Relaxed structures from a DFT study of one Ru atom on free-standing monolayer 1H-WS2 with two neighbouring empty S columns

They can include metastable forms and reference structures, such as a clean host or a free molecule. Learned potentials proposed many of the starting structures, and made any amorphous part.

A slab (RuS50W27), relaxed in r2SCAN+rVV10:
78
Lattice="14.2655 8.2362 0 -14.2655 8.2362 0 0 0 17" pbc="T T F"
S -2.19 15.204 6.736
S 2.173 1.288 6.765
S -2.338 4.03 6.763
S 0.741 3.991 6.777
S -5.545 4.115 6.77
S 3.93 4.079 6.775
S 7.138 4.124 6.774
S -0.795 6.841 6.773
S 2.366 6.827 6.775
S -10.433 6.874 6.775
S -7.174 6.871 6.774
S -3.963 6.854 6.769
S 5.558 6.858 6.776
S 8.787 6.894 6.779
S -8.779 9.605 6.773
S -5.554 9.618 6.774
S -2.362 9.631 6.771
S 0.792 9.614 6.771
S 3.959 9.613 6.772
S 7.164 9.612 6.773
S 10.43 9.623 6.763
S -3.916 12.396 6.77
S -0.737 12.442 6.76
S 2.338 12.423 6.774
S 5.527 12.363 6.777
W -2.21 2.204 8.312
W 0.592 2.169 8.332
W 3.876 2.247 8.328
W -7.144 5.035 8.331
W -3.949 5.006 8.324
W -0.796 4.979 8.328
W 2.347 4.976 8.332
W 5.536 5.018 8.33
W 8.751 5.054 8.326
W -12.081 7.716 8.334
W -8.786 7.784 8.33
W -5.561 7.777 8.328
W -2.376 7.78 8.328
W 0.788 7.767 8.33
W 3.957 7.768 8.331
W 7.167 7.783 8.331
W 10.423 7.822 8.322
W 13.541 7.935 8.297
W -7.158 10.522 8.328
W -3.949 10.55 8.326
W 2.365 10.544 8.328
W 5.555 10.524 8.331
W 8.769 10.525 8.328
W -0.773 10.563 8.328
W -2.297 13.339 8.324
W 3.921 13.292 8.336
W 0.782 13.407 8.335
S 2.183 1.276 9.898
S -2.343 4.017 9.876
S 0.735 3.995 9.89
S -5.539 4.115 9.885
S 3.933 4.076 9.884
S 7.142 4.124 9.882
S -0.798 6.839 9.884
S 2.365 6.829 9.887
S -10.434 6.884 9.89
S -7.171 6.873 9.885
S -3.962 6.85 9.883
S 5.559 6.858 9.884
S 8.795 6.892 9.876
S -8.775 9.605 9.883
S -5.552 9.619 9.882
S -2.364 9.631 9.885
S 0.791 9.614 9.886
S 3.957 9.612 9.887
S 7.168 9.613 9.888
S 10.439 9.624 9.882
S -3.914 12.398 9.876
S 2.319 12.414 9.886
S 5.532 12.361 9.888
S -0.736 12.455 9.9
S -2.137 15.218 9.912
Ru 0.497 15.232 10.264

A slab (RuS50W27), relaxed in r2SCAN+rVV10:
78
Lattice="14.2655 8.2362 0 -14.2655 8.2362 0 0 0 17" pbc="T T F"
S 12.071 6.974 6.735
S 0.735 4.001 6.775
S -5.544 4.116 6.771
S -2.338 4.05 6.775
S 3.928 4.068 6.773
S 7.14 4.121 6.774
S -0.796 6.843 6.777
S 2.363 6.826 6.774
S -10.44 6.884 6.778
S -7.171 6.872 6.775
S -3.962 6.859 6.772
S 5.551 6.855 6.773
S 8.776 6.884 6.769
S -12.064 9.476 6.766
S -8.769 9.602 6.775
S -5.547 9.622 6.776
S -2.36 9.636 6.773
S 0.791 9.614 6.77
S 3.953 9.615 6.769
S 7.159 9.613 6.771
S 10.406 9.615 6.76
S -3.903 12.4 6.778
S 2.32 12.434 6.763
S 5.526 12.365 6.773
S -0.718 12.459 6.763
W -2.263 2.21 8.334
W 0.64 2.155 8.334
W -7.146 5.036 8.33
W -3.952 5.014 8.328
W -0.794 4.987 8.336
W 2.347 4.973 8.33
W 5.533 5.014 8.328
W 8.752 5.053 8.325
W -12.093 7.666 8.332
W -8.783 7.782 8.332
W -5.56 7.78 8.331
W -2.374 7.786 8.331
W 0.788 7.769 8.331
W 3.954 7.769 8.328
W 7.161 7.779 8.326
W 10.403 7.815 8.323
W -10.383 10.47 8.328
W -7.153 10.523 8.33
W 5.549 10.526 8.328
W 8.761 10.522 8.328
W -3.943 10.553 8.331
W -0.767 10.569 8.328
W 2.36 10.551 8.324
W 3.914 13.295 8.328
W -2.281 13.353 8.322
W 0.803 13.458 8.312
W -0.626 15.998 8.297
S -2.356 4.039 9.886
S 0.743 3.995 9.89
S -5.545 4.115 9.886
S 3.93 4.072 9.883
S 7.142 4.124 9.882
S -0.796 6.848 9.889
S 2.366 6.827 9.885
S -10.44 6.877 9.89
S -7.17 6.871 9.887
S -3.963 6.858 9.887
S 5.554 6.856 9.881
S 8.779 6.885 9.875
S 12.109 7.015 9.912
S -12.07 9.49 9.898
S -8.77 9.606 9.884
S -5.548 9.623 9.884
S -2.357 9.639 9.888
S 0.794 9.619 9.885
S 3.951 9.617 9.883
S 7.158 9.611 9.884
S 10.418 9.609 9.9
S -3.9 12.408 9.875
S 2.307 12.437 9.876
S 5.523 12.363 9.884
S -0.712 12.467 9.882
Ru -0.825 1.052 10.265
